Relaxed structures from a DFT study of interstitial H in amorphous In-Ga oxide (In:Ga = 3:1)

They can include metastable forms and reference structures, such as a clean host or a free molecule. Learned potentials proposed many of the starting structures, and made any amorphous part.

A periodic cell (Ga18HIn54O108, charge +1), relaxed in r2SCAN:
181
Lattice="13.2629 0 0 0 13.2629 0 0 0 13.2629" pbc="T T T"
O 4.388 10.35 0.035
O 1.442 1.278 0.193
O 8.906 1.266 0.286
O 5.17 7.608 0.44
Ga 7.175 1.707 0.529
O 10.71 8.845 0.48
O 0.734 4.229 0.868
O 7.749 9.167 0.886
H 12.283 12.491 0.936
O 12.689 11.611 0.961
In 7.402 4.86 1.079
O 0.986 9.263 1.096
O 9.588 11.426 1.078
O 3.627 12.865 1.08
In 2.497 10.829 1.181
In 10.367 2.358 1.283
In 12.14 5.221 1.422
In 4.064 6.105 1.447
O 6.439 11.52 1.44
In 9.164 7.65 1.509
O 2.094 6.757 1.633
In 5.528 9.367 1.587
O 2.92 2.822 1.773
O 5.533 4.724 1.863
In 11.28 10.304 2.01
In 2.095 0.9 2.212
O 8.694 3.577 2.205
O 10.567 6.279 2.194
O 6.533 1.565 2.27
O 11.741 3.399 2.282
In 5.397 13.038 2.37
In 8.162 10.7 2.523
In 1.51 4.61 2.735
O 7.857 6.359 2.701
In 4.715 3.074 2.822
In 0.608 7.969 2.776
O 3.773 10.144 2.831
O 1.667 12.039 2.801
O 4.624 7.517 3.105
O 9.699 9.263 3.07
O 13.195 6.044 3.189
O 11.465 12.051 3.244
O 0.229 0.991 3.324
O 10.092 1.44 3.327
O 6.696 9.33 3.444
O 3.415 4.769 3.543
O 3.868 0.701 3.554
In 9.529 5.194 3.605
O 12.469 9.352 3.552
Ga 13.238 12.455 3.578
In 8.005 2.235 3.841
In 6.512 7.159 3.979
O 8.404 12.17 3.961
Ga 10.048 12.968 4.015
In 12.13 2.431 4.139
Ga 3.528 8.637 4.091
In 3.403 11.876 4.138
O 1.727 8.815 4.302
O 5.591 11.876 4.325
O 0.604 3.748 4.395
O 5.848 2.801 4.537
O 10.982 4.158 4.837
In 10.805 8.662 4.817
O 8.33 4.007 4.984
O 9.814 6.804 5.05
Ga 6.093 10.102 5.017
Ga 3.882 5.277 5.216
O 5.715 5.583 5.223
O 0.371 11.732 5.215
Ga 0.342 9.816 5.294
In 12.51 5.493 5.38
O 4.465 9.374 5.522
O 8.236 1.119 5.605
O 12.778 7.537 5.646
O 3.325 6.965 5.721
O 10.712 13.145 5.721
In 7.014 12.757 5.836
O 6.84 7.951 5.905
O 2.629 1.396 6.003
In 4.673 1.921 5.993
O 2.904 11.721 6.046
Ga 6.87 4.424 6.057
O 11.899 10.047 6.139
In 1.397 3.087 6.212
O 12.614 2.287 6.258
O 3.567 3.874 6.39
O 7.032 10.76 6.427
O 9.473 9.242 6.502
In 1.396 7.348 6.622
In 9.844 4.112 6.653
O 0.993 5.21 6.708
In 8.683 7.262 6.753
In 12.241 12.151 6.784
O 5.385 0.248 6.916
In 5.012 7.637 6.891
O 1.356 9.413 6.879
Ga 9.602 0.653 7.034
Ga 2.277 13.182 6.952
O 6.218 3.166 7.254
O 8.095 5.265 7.29
O 11.333 5.338 7.328
Ga 8.508 10.48 7.537
In 3.063 10.327 7.588
O 0.605 0.045 7.754
O 9.394 2.397 7.769
O 8.434 12.589 7.752
In 11.35 9.294 8.031
O 5.236 5.967 8.085
O 11.136 0.215 8.214
In 12.573 1.834 8.266
In 4.502 3.968 8.342
O 4.606 9.15 8.288
O 1.159 3.026 8.364
O 9.994 7.488 8.473
O 3.037 12.353 8.502
Ga 1.271 5.055 8.612
O 1.989 6.867 8.57
O 7.548 9.017 8.743
O 12.54 11.041 8.665
O 4.012 1.962 8.893
In 7.623 2.852 8.88
Ga 11.58 6.272 8.915
O 12.572 7.886 8.937
O 9.799 10.557 8.914
In 4.902 0.035 8.992
O 6.214 11.614 9.218
Ga 5.977 9.811 9.327
O 12.958 5.09 9.521
In 1.049 12.112 9.512
O 2.035 10.155 9.646
O 2.897 4.541 9.695
Ga 8.805 8.07 9.762
O 6.681 1.162 9.868
In 6.209 5.967 9.872
In 11.039 12.048 9.855
In 7.896 12.66 9.892
O 5.999 3.893 9.973
In 1.162 8.175 9.958
In 2.338 2.457 10.07
O 12.174 2.111 10.268
O 8.903 3.479 10.445
O 8.035 6.501 10.371
O 9.636 0.257 10.729
O 1.733 0.562 10.662
O 11.013 6.173 10.773
O 5.416 9.462 11.042
O 12.831 12.507 10.986
O 4.643 6.503 11.071
In 10.359 2.236 11.221
O 4.37 12.363 11.162
Ga 3.061 5.543 11.28
O 1.391 6.356 11.332
O 9.589 8.64 11.26
In 3.346 10.482 11.302
In 5.648 2.39 11.456
In 12.854 4.849 11.587
In 9.316 5.204 11.562
O 13.205 8.908 11.635
O 1.03 3.264 11.654
O 2.84 8.489 11.832
O 7.854 11.617 11.821
In 0.004 1.218 11.887
O 3.619 2.266 11.909
O 10.81 11.133 11.857
In 11.399 7.876 11.994
Ga 4.662 8.08 12.029
In 13.01 10.874 12.306
In 3.029 0.237 12.397
O 10.926 3.925 12.511
O 1.841 11.46 12.487
In 5.908 11.814 12.613
In 9.059 10.023 12.678
O 6.021 0.681 12.799
In 9.861 12.824 12.795
O 6.9 3.309 12.923
O 11.408 1.084 12.958
O 3.29 4.851 12.968
O 12.614 6.484 13.074
In 1.293 7.596 13.07
O 8.593 6.118 13.249
Ga 2.163 3.285 13.254

A periodic cell (Ga18HIn54O108, charge +1), relaxed in HSE06:
181
Lattice="13.2629 0 0 0 13.2629 0 0 0 13.2629" pbc="T T T"
Ga 2.143 3.284 0.018
O 4.384 10.347 0.015
O 1.431 1.274 0.189
O 8.898 1.184 0.396
O 5.128 7.637 0.438
O 10.679 8.825 0.472
Ga 7.171 1.667 0.55
O 0.731 4.215 0.912
O 7.742 9.165 0.861
O 12.667 11.538 0.932
O 9.587 11.412 1.036
H 12.295 12.427 0.957
In 7.414 4.821 1.097
O 1.026 9.216 1.122
O 3.613 12.851 1.054
In 2.485 10.82 1.172
In 10.334 2.274 1.382
In 12.129 5.196 1.417
In 4.074 6.11 1.437
O 6.416 11.525 1.429
In 9.136 7.627 1.478
O 2.099 6.717 1.648
In 5.536 9.388 1.56
O 2.926 2.793 1.776
O 5.527 4.717 1.839
In 11.26 10.283 1.992
O 10.512 6.212 2.131
In 2.077 0.884 2.208
O 8.676 3.546 2.243
O 6.501 1.542 2.275
O 11.729 3.366 2.267
In 5.361 13.03 2.368
In 8.152 10.715 2.48
O 7.855 6.357 2.714
In 4.705 3.084 2.816
In 1.516 4.65 2.751
In 0.603 7.958 2.8
O 3.793 10.166 2.806
O 1.643 12.021 2.781
O 9.663 9.272 3.031
O 4.622 7.498 3.111
O 13.165 6.044 3.167
O 11.463 12.047 3.213
O 0.231 0.967 3.358
O 10.101 1.434 3.392
O 6.688 9.339 3.421
O 3.807 0.634 3.529
O 12.417 9.306 3.538
O 3.416 4.746 3.569
In 9.533 5.205 3.623
Ga 13.233 12.423 3.597
In 7.967 2.234 3.873
O 8.41 12.15 3.928
In 6.505 7.174 3.974
Ga 10.046 12.945 4.024
In 12.171 2.461 4.142
Ga 3.548 8.664 4.054
In 3.368 11.863 4.126
O 1.756 8.856 4.249
O 5.577 11.901 4.324
O 0.623 3.774 4.408
O 5.814 2.743 4.518
O 11.014 4.196 4.841
In 10.725 8.756 4.789
O 8.348 4.002 4.999
O 9.89 6.842 5.033
Ga 6.088 10.148 4.975
Ga 3.926 5.27 5.224
O 5.755 5.554 5.197
O 0.339 11.642 5.209
Ga 0.331 9.698 5.324
In 12.526 5.546 5.389
O 4.499 9.36 5.484
O 8.232 1.081 5.596
O 12.968 7.555 5.608
O 10.684 13.059 5.744
O 3.377 6.944 5.766
In 6.982 12.764 5.849
O 6.873 7.9 5.905
O 2.646 1.434 6.03
In 4.683 1.972 6.048
O 2.906 11.737 6.041
Ga 6.927 4.482 6.102
In 1.4 3.107 6.228
O 11.892 9.98 6.162
O 12.619 2.305 6.263
O 3.594 3.897 6.426
O 7.028 10.773 6.403
O 9.431 9.269 6.469
In 9.892 4.104 6.657
O 0.994 5.196 6.745
In 1.486 7.312 6.676
In 8.736 7.272 6.727
In 12.247 12.114 6.774
O 5.388 0.287 6.933
In 5.055 7.66 6.893
O 1.411 9.378 6.88
Ga 2.293 13.202 6.943
Ga 9.596 0.632 7.038
O 6.25 3.217 7.274
O 8.176 5.296 7.276
O 11.336 5.394 7.315
Ga 8.499 10.493 7.535
In 3.056 10.353 7.591
O 0.611 0.033 7.725
O 9.378 2.398 7.742
O 8.42 12.592 7.781
O 5.279 5.997 8.112
In 11.357 9.308 8.066
O 11.144 0.22 8.2
O 4.619 9.193 8.244
In 12.6 1.803 8.253
O 1.161 3.014 8.384
In 4.521 4.004 8.368
O 9.998 7.539 8.459
O 3.037 12.372 8.493
Ga 1.257 5.036 8.643
O 1.977 6.849 8.631
O 12.546 11.062 8.656
O 7.554 9.083 8.766
O 4.023 1.988 8.886
In 7.633 2.854 8.895
Ga 11.589 6.301 8.917
O 12.583 7.905 8.95
O 9.83 10.579 8.88
In 4.894 0.06 8.995
O 6.191 11.65 9.23
Ga 5.963 9.847 9.322
O 12.939 5.093 9.535
In 1.049 12.132 9.498
O 2.9 4.535 9.71
O 2.023 10.176 9.65
Ga 8.801 8.088 9.755
In 11.034 12.075 9.837
O 6.68 1.184 9.872
In 6.195 5.976 9.927
In 7.877 12.681 9.908
O 6.01 3.905 9.998
In 1.163 8.185 9.987
In 2.355 2.456 10.08
O 12.187 2.075 10.246
O 8.034 6.514 10.345
O 8.917 3.482 10.444
O 9.623 0.276 10.733
O 1.728 0.569 10.66
O 10.989 6.229 10.751
O 5.36 9.456 11.006
O 12.831 12.517 10.967
O 4.623 6.503 11.1
In 10.393 2.26 11.204
O 4.347 12.364 11.169
Ga 3.047 5.529 11.298
O 9.586 8.659 11.251
In 3.324 10.495 11.305
O 1.387 6.35 11.361
In 5.663 2.392 11.474
In 9.328 5.221 11.539
In 12.854 4.855 11.589
O 13.186 8.912 11.647
O 1.033 3.267 11.667
O 2.8 8.5 11.826
O 10.803 11.154 11.827
O 7.823 11.602 11.801
In 0.004 1.228 11.881
O 3.638 2.247 11.892
In 11.392 7.881 11.999
Ga 4.619 8.1 12.026
In 12.998 10.885 12.262
In 3.019 0.242 12.396
O 10.972 3.974 12.416
O 1.821 11.45 12.492
In 5.889 11.824 12.606
In 9.05 10.033 12.658
O 6.037 0.67 12.781
In 9.877 12.832 12.777
O 11.384 1.119 12.936
O 6.923 3.269 12.945
O 3.281 4.833 12.979
O 12.606 6.476 13.078
In 1.282 7.576 13.093
O 8.549 6.082 13.228

A periodic cell (Ga18In54O108), relaxed in r2SCAN:
180
Lattice="13.2629 0 0 0 13.2629 0 0 0 13.2629" pbc="T T T"
Ga 2.101 3.33 0.031
O 8.512 6.122 0
O 4.364 10.315 0.049
O 1.488 1.358 0.175
O 9.074 1.151 0.38
O 5.121 7.613 0.472
O 10.652 8.858 0.51
Ga 7.329 1.585 0.57
O 0.685 4.285 0.874
O 7.696 9.19 0.92
O 12.324 11.771 0.851
In 7.383 4.834 1.12
O 0.967 9.318 1.104
O 9.486 11.429 1.101
O 3.64 12.878 1.065
In 2.519 10.851 1.186
In 10.354 2.434 1.368
In 12.083 5.271 1.415
In 4.043 6.112 1.502
In 9.108 7.677 1.497
O 6.393 11.512 1.485
O 2.076 6.796 1.647
In 5.53 9.369 1.616
O 2.844 2.881 1.831
O 5.488 4.677 1.843
In 11.266 10.339 1.997
In 2.039 0.927 2.2
O 10.507 6.306 2.201
O 6.6 1.533 2.294
O 11.742 3.467 2.342
O 8.688 3.609 2.277
In 5.388 13.067 2.393
In 8.138 10.723 2.571
O 7.808 6.38 2.726
In 1.461 4.643 2.756
In 0.586 8.007 2.788
O 1.604 12.073 2.751
In 4.653 3.073 2.868
O 3.756 10.191 2.866
O 4.617 7.552 3.141
O 9.678 9.295 3.092
O 13.158 6.085 3.192
O 0.187 1.027 3.334
O 11.386 12.037 3.328
O 10.101 1.489 3.408
O 3.808 0.733 3.51
O 6.669 9.37 3.503
Ga 13.159 12.485 3.521
O 3.384 4.828 3.564
O 12.457 9.389 3.566
In 9.497 5.249 3.651
In 7.965 2.268 3.899
In 6.51 7.212 4.035
O 8.355 12.223 3.998
Ga 3.514 8.68 4.117
In 3.331 11.941 4.136
Ga 10.007 13.008 4.077
In 12.102 2.462 4.188
O 1.713 8.849 4.307
O 0.578 3.793 4.434
O 5.536 11.946 4.357
O 5.798 2.76 4.549
In 10.779 8.73 4.831
O 10.958 4.206 4.874
O 8.298 4.052 5.031
Ga 6.036 10.198 5.032
O 9.793 6.863 5.077
Ga 3.864 5.328 5.241
O 5.702 5.596 5.233
O 0.348 11.785 5.178
Ga 0.327 9.874 5.285
In 12.493 5.536 5.402
O 4.445 9.415 5.553
O 8.234 1.161 5.66
O 12.769 7.573 5.659
O 3.315 7.012 5.765
O 10.687 13.177 5.777
In 7.006 12.803 5.873
O 2.617 1.447 6.003
O 6.832 7.945 5.971
In 4.662 1.993 6.105
Ga 6.881 4.523 6.135
O 2.88 11.786 6.057
In 1.38 3.131 6.249
O 11.897 10.092 6.157
O 12.589 2.342 6.304
O 3.556 3.939 6.433
O 7.022 10.799 6.434
O 9.46 9.306 6.526
In 9.841 4.144 6.691
O 0.979 5.255 6.739
In 1.37 7.401 6.66
In 8.69 7.322 6.799
In 12.244 12.2 6.796
O 5.38 0.284 6.942
In 4.996 7.693 6.942
O 1.348 9.471 6.872
Ga 2.272 13.246 6.983
Ga 9.592 0.681 7.102
O 6.228 3.233 7.295
O 8.118 5.322 7.342
O 11.315 5.397 7.353
In 3.048 10.385 7.597
Ga 8.49 10.538 7.575
O 0.594 0.095 7.773
O 9.386 2.439 7.813
O 8.423 12.619 7.807
O 5.262 6.021 8.134
In 11.343 9.352 8.053
O 11.13 0.257 8.262
In 12.542 1.886 8.314
O 4.591 9.219 8.308
O 1.145 3.066 8.397
In 4.513 4.039 8.384
O 9.994 7.558 8.51
O 3.022 12.4 8.523
Ga 1.262 5.094 8.641
O 1.989 6.908 8.599
O 12.518 11.101 8.686
O 3.99 1.997 8.773
O 7.525 9.061 8.768
In 7.628 2.891 8.934
Ga 11.573 6.331 8.938
O 12.586 7.932 8.921
O 9.79 10.578 8.949
In 4.902 0.072 9.014
O 6.205 11.668 9.184
Ga 5.967 9.877 9.363
O 12.947 5.141 9.541
In 1.007 12.144 9.537
O 2.007 10.196 9.648
O 2.898 4.578 9.715
Ga 8.787 8.129 9.795
O 6.677 1.196 9.903
In 11.007 12.085 9.919
O 5.997 3.925 10.033
In 6.193 6.01 9.954
In 1.152 8.207 9.993
In 7.892 12.676 10
In 2.384 2.484 10.061
O 12.127 2.193 10.304
O 8.049 6.515 10.351
O 8.899 3.489 10.511
O 1.737 0.601 10.652
O 11.006 6.239 10.79
O 9.638 0.228 10.858
O 5.325 9.459 11.028
O 4.606 6.521 11.127
O 12.819 12.543 11.05
O 4.365 12.38 11.17
In 10.311 2.204 11.324
Ga 3.033 5.542 11.326
O 9.511 8.65 11.334
In 3.324 10.511 11.289
O 1.374 6.365 11.366
In 5.739 2.391 11.539
O 1.059 3.318 11.644
In 12.821 4.88 11.605
In 9.321 5.245 11.587
O 13.19 8.945 11.65
O 7.634 11.384 11.669
O 3.699 2.251 11.843
O 2.782 8.524 11.839
O 10.787 11.106 11.849
In 0.041 1.285 11.858
In 11.362 7.955 12.018
Ga 4.599 8.113 12.073
In 3.045 0.27 12.393
In 13.038 10.895 12.425
O 1.854 11.506 12.505
O 10.917 4.026 12.558
In 8.997 10.136 12.677
In 5.87 11.794 12.654
O 6.111 0.643 12.832
O 11.524 1.329 12.981
O 7.04 3.221 12.99
O 3.275 4.837 13.005
O 12.586 6.547 13.092
In 1.253 7.627 13.089
In 10.536 12.769 13.171

A periodic cell (Ga18HIn54O108, charge -1), relaxed in r2SCAN:
181
Lattice="13.2629 0 0 0 13.2629 0 0 0 13.2629" pbc="T T T"
Ga 2.125 3.365 0.009
O 8.542 6.041 0.013
O 4.352 10.021 0.099
O 1.494 1.375 0.192
O 5.155 7.462 0.423
O 10.657 8.747 0.51
Ga 7.294 1.469 0.567
O 9.002 0.931 0.766
O 4.053 12.67 0.782
O 0.653 4.176 0.949
O 7.71 9.046 0.984
O 12.348 11.697 1.014
In 7.391 4.762 1.125
In 11.965 5.042 1.132
In 2.582 10.796 1.12
O 9.49 11.315 1.12
O 1.025 9.254 1.169
In 10.363 2.237 1.546
In 4.014 6.046 1.497
In 9.145 7.551 1.524
O 2.007 6.682 1.623
In 5.616 9.189 1.624
O 6.345 11.375 1.633
O 2.923 2.915 1.726
O 5.497 4.647 1.839
In 11.175 10.181 1.982
O 6.407 1.436 2.216
O 10.628 6.216 2.176
O 1.56 12.293 2.245
O 8.653 3.506 2.285
In 1.708 1.29 2.373
O 11.607 3.507 2.458
In 8.123 10.68 2.624
In 5.242 12.926 2.567
In 4.674 3.007 2.82
In 1.405 4.633 2.828
O 7.881 6.289 2.772
In 0.581 7.85 2.767
Ga 13.018 12.276 2.912
O 13.018 0.855 3.031
O 3.539 10.298 3.017
O 4.62 7.611 3.077
O 9.61 9.157 3.093
O 3.52 0.638 3.404
O 11.282 11.787 3.402
O 10.044 1.426 3.485
O 3.381 4.841 3.538
O 12.431 9.207 3.532
In 9.63 5.063 3.584
O 13.261 6.003 3.598
O 6.633 9.336 3.573
In 7.904 2.181 3.899
In 6.532 7.171 4.031
O 0.988 3.011 4.068
Ga 3.491 8.703 4.104
In 2.699 12.005 4.088
O 8.411 12.147 4.066
Ga 10.055 12.935 4.124
In 12.107 2.321 4.262
O 1.679 8.548 4.4
O 5.565 12.051 4.449
O 5.78 2.605 4.506
O 0.601 11.604 4.584
In 10.758 8.711 4.793
O 11.05 4.096 4.932
O 8.346 3.988 5.01
Ga 5.898 10.308 4.987
O 5.763 5.449 5.071
O 10.052 6.679 5.074
Ga 3.927 5.304 5.215
Ga 0.297 9.852 5.188
In 12.218 5.776 5.533
O 4.42 9.373 5.562
O 10.965 0.215 5.663
O 8.246 1.158 5.683
O 3.45 6.976 5.796
In 7.1 12.696 5.912
O 6.952 7.676 6.005
O 12.589 7.804 5.995
O 2.716 1.449 6.07
In 1.449 3.137 6.141
Ga 6.936 4.513 6.106
O 11.924 10.345 6.058
O 2.955 11.857 6.079
In 4.752 1.966 6.188
O 12.696 2.404 6.326
O 3.582 3.955 6.437
O 9.509 9.151 6.414
O 0.918 5.263 6.536
In 1.45 7.42 6.481
O 6.906 10.636 6.464
In 9.871 3.969 6.668
In 8.83 7.131 6.782
O 1.328 9.514 6.802
In 12.245 12.281 6.815
O 5.516 0.279 7.021
Ga 9.658 0.641 7.018
In 5.099 7.782 6.972
Ga 2.389 0.02 7.081
O 8.814 12.253 7.172
O 6.237 3.255 7.277
O 8.184 5.161 7.377
O 11.248 5.318 7.405
Ga 8.537 10.408 7.45
In 3.036 10.406 7.558
O 0.624 0.075 7.718
O 9.41 2.345 7.857
In 11.541 9.287 7.876
O 5.321 6.065 8.111
O 11.143 0.278 8.284
In 12.584 1.923 8.328
O 1.21 3.094 8.339
O 4.613 9.318 8.309
In 4.557 4.099 8.389
Ga 1.278 5.098 8.495
O 1.942 6.907 8.462
O 10.052 7.475 8.459
O 3.053 12.413 8.601
O 7.493 9.091 8.716
O 12.448 11.139 8.699
O 4.047 2.029 8.803
In 7.681 3.005 8.923
Ga 11.574 6.334 8.933
O 9.867 10.148 8.901
In 4.976 0.09 9.052
O 12.567 7.95 9.068
O 6.333 11.791 9.315
O 12.982 5.137 9.428
Ga 6.015 10.006 9.36
In 0.926 12.159 9.55
H 8.958 12.265 9.459
O 1.946 10.205 9.571
O 2.915 4.611 9.676
Ga 8.962 8.405 9.663
O 6.721 1.334 9.872
In 6.239 6.159 9.942
In 10.794 12.001 9.909
O 6.05 4.046 10.04
In 1.189 8.197 9.96
In 2.411 2.508 10.054
O 12.164 2.26 10.326
O 8.103 6.696 10.254
O 8.974 3.596 10.506
O 1.683 0.637 10.646
In 7.748 12.878 10.669
O 11.085 6.233 10.783
O 5.266 9.508 10.977
O 4.595 6.629 11.062
O 12.731 12.575 11.068
In 3.307 10.532 11.155
O 4.335 12.377 11.189
O 9.677 0.4 11.294
Ga 3.073 5.597 11.264
O 1.388 6.39 11.303
In 10.385 2.349 11.404
O 9.539 8.594 11.36
In 5.771 2.45 11.491
In 12.893 4.926 11.482
In 9.293 5.413 11.48
O 1.091 3.346 11.636
O 13.228 9.004 11.691
O 3.74 2.236 11.841
O 2.746 8.552 11.764
In 0.016 1.301 11.901
O 10.769 11.084 11.903
O 7.492 11.236 11.944
In 11.431 7.979 11.973
Ga 4.577 8.198 12.113
In 3.006 0.272 12.414
In 13.011 10.962 12.447
O 6.466 0.531 12.472
O 11.049 4.135 12.54
O 1.86 11.485 12.46
In 8.962 10.021 12.737
O 3.261 4.883 12.949
In 5.691 11.764 12.857
O 7.052 3.134 13.022
O 11.527 1.352 13.134
O 12.645 6.545 13.073
In 1.261 7.65 13.061
In 10.411 12.788 13.171

A periodic cell (Ga18HIn54O108, charge -1), relaxed in HSE06:
181
Lattice="13.2629 0 0 0 13.2629 0 0 0 13.2629" pbc="T T T"
Ga 2.105 3.368 0.035
O 8.544 6.017 0.004
O 4.353 10.04 0.094
O 1.5 1.373 0.174
O 5.136 7.489 0.41
O 10.645 8.743 0.511
Ga 7.288 1.462 0.577
O 8.996 0.928 0.794
O 4.053 12.696 0.78
O 0.669 4.186 0.987
O 7.719 9.038 0.968
O 12.343 11.672 1.007
In 7.408 4.749 1.125
In 11.967 5.023 1.124
In 2.577 10.777 1.105
O 9.486 11.313 1.104
O 1.038 9.23 1.169
In 4.016 6.068 1.477
In 9.145 7.545 1.517
In 10.355 2.212 1.575
O 2.019 6.687 1.615
In 5.635 9.197 1.595
O 6.339 11.376 1.63
O 2.934 2.861 1.743
O 5.502 4.676 1.811
In 11.167 10.186 1.975
O 10.6 6.172 2.144
O 6.396 1.427 2.219
O 1.55 12.253 2.216
In 1.76 1.202 2.328
O 8.647 3.496 2.305
O 11.624 3.477 2.43
In 8.124 10.686 2.61
In 5.231 12.92 2.574
In 4.686 3.058 2.801
O 7.885 6.293 2.773
In 0.594 7.857 2.772
In 1.409 4.642 2.856
Ga 13.029 12.261 2.925
O 3.538 10.288 2.996
O 13.11 0.842 3.1
O 4.633 7.6 3.065
O 9.61 9.165 3.079
O 3.49 0.54 3.427
O 11.289 11.8 3.384
O 10.089 1.427 3.514
O 3.389 4.838 3.537
O 12.415 9.189 3.519
O 6.642 9.325 3.543
In 9.623 5.077 3.594
O 13.261 6.018 3.579
In 7.894 2.197 3.911
In 6.529 7.171 4.02
O 0.955 3.096 4.14
Ga 3.507 8.701 4.075
In 2.673 11.938 4.083
O 8.436 12.118 4.063
Ga 10.061 12.932 4.132
In 12.148 2.357 4.249
O 1.706 8.525 4.391
O 5.603 12.034 4.434
O 5.751 2.6 4.484
O 0.616 11.517 4.546
In 10.753 8.738 4.781
O 11.062 4.127 4.922
O 8.353 3.992 5.014
Ga 5.922 10.293 4.966
O 5.776 5.446 5.067
O 10.074 6.711 5.061
Ga 3.943 5.294 5.217
Ga 0.295 9.789 5.211
In 12.236 5.805 5.516
O 4.456 9.34 5.522
O 8.238 1.134 5.644
O 10.935 0.154 5.7
O 3.465 6.948 5.83
O 12.655 7.821 5.949
In 7.088 12.692 5.903
O 6.96 7.66 5.992
O 2.713 1.474 6.11
Ga 6.957 4.542 6.121
O 11.944 10.339 6.091
O 2.944 11.847 6.076
In 4.746 1.992 6.182
In 1.431 3.143 6.179
O 12.67 2.398 6.345
O 3.596 3.956 6.448
O 9.52 9.169 6.408
O 6.924 10.632 6.441
In 1.483 7.406 6.504
O 0.916 5.269 6.566
In 9.895 3.993 6.662
In 8.849 7.155 6.76
O 1.37 9.488 6.801
In 12.218 12.269 6.858
O 5.516 0.31 7.002
Ga 9.639 0.64 7.02
In 5.112 7.78 6.962
Ga 2.379 0.013 7.064
O 8.756 12.283 7.216
O 6.252 3.28 7.282
O 8.22 5.197 7.35
O 11.255 5.361 7.385
Ga 8.535 10.423 7.451
In 3.029 10.42 7.574
O 0.615 0.053 7.713
O 9.384 2.364 7.814
In 11.525 9.308 7.9
O 5.329 6.076 8.127
O 11.123 0.282 8.303
In 12.584 1.901 8.333
O 4.625 9.339 8.263
O 1.193 3.094 8.364
In 4.565 4.106 8.393
Ga 1.262 5.103 8.516
O 1.921 6.91 8.494
O 10.035 7.492 8.459
O 3.053 12.426 8.59
O 7.494 9.128 8.729
O 12.441 11.151 8.726
O 4.057 2.045 8.82
In 7.684 2.99 8.928
Ga 11.566 6.355 8.931
O 9.866 10.169 8.889
In 4.977 0.109 9.022
O 12.566 7.962 9.044
O 6.302 11.808 9.328
O 12.962 5.149 9.441
Ga 5.999 10.022 9.351
H 8.953 12.246 9.493
O 1.94 10.218 9.584
In 0.927 12.169 9.557
O 2.915 4.606 9.678
Ga 8.946 8.41 9.666
O 6.727 1.334 9.876
In 10.786 12.009 9.921
O 6.063 4.041 10.04
In 6.228 6.147 9.958
In 1.172 8.209 9.97
In 2.417 2.511 10.064
O 12.163 2.231 10.323
O 8.078 6.713 10.277
O 8.987 3.603 10.498
O 1.676 0.647 10.644
In 7.737 12.873 10.677
O 11.064 6.26 10.78
O 5.226 9.493 10.944
O 4.588 6.607 11.077
O 12.743 12.573 11.075
In 3.296 10.533 11.171
O 4.319 12.364 11.203
O 9.649 0.431 11.31
Ga 3.061 5.582 11.272
O 1.387 6.393 11.312
O 9.549 8.627 11.348
In 10.396 2.357 11.401
In 5.78 2.442 11.49
In 12.893 4.936 11.481
In 9.287 5.42 11.461
O 1.085 3.352 11.651
O 13.203 9.005 11.696
O 3.76 2.218 11.818
O 2.729 8.554 11.77
In 0.012 1.299 11.901
O 10.755 11.113 11.901
In 11.417 7.975 11.99
O 7.469 11.238 11.952
Ga 4.558 8.194 12.092
In 3.012 0.276 12.399
In 13.003 10.967 12.444
O 6.473 0.533 12.472
O 11.081 4.137 12.512
O 1.851 11.477 12.462
In 8.95 10.03 12.729
In 5.677 11.785 12.865
O 7.04 3.124 13.034
O 3.253 4.865 12.955
O 11.52 1.344 13.136
O 12.641 6.533 13.069
In 1.251 7.641 13.064
In 10.39 12.798 13.163
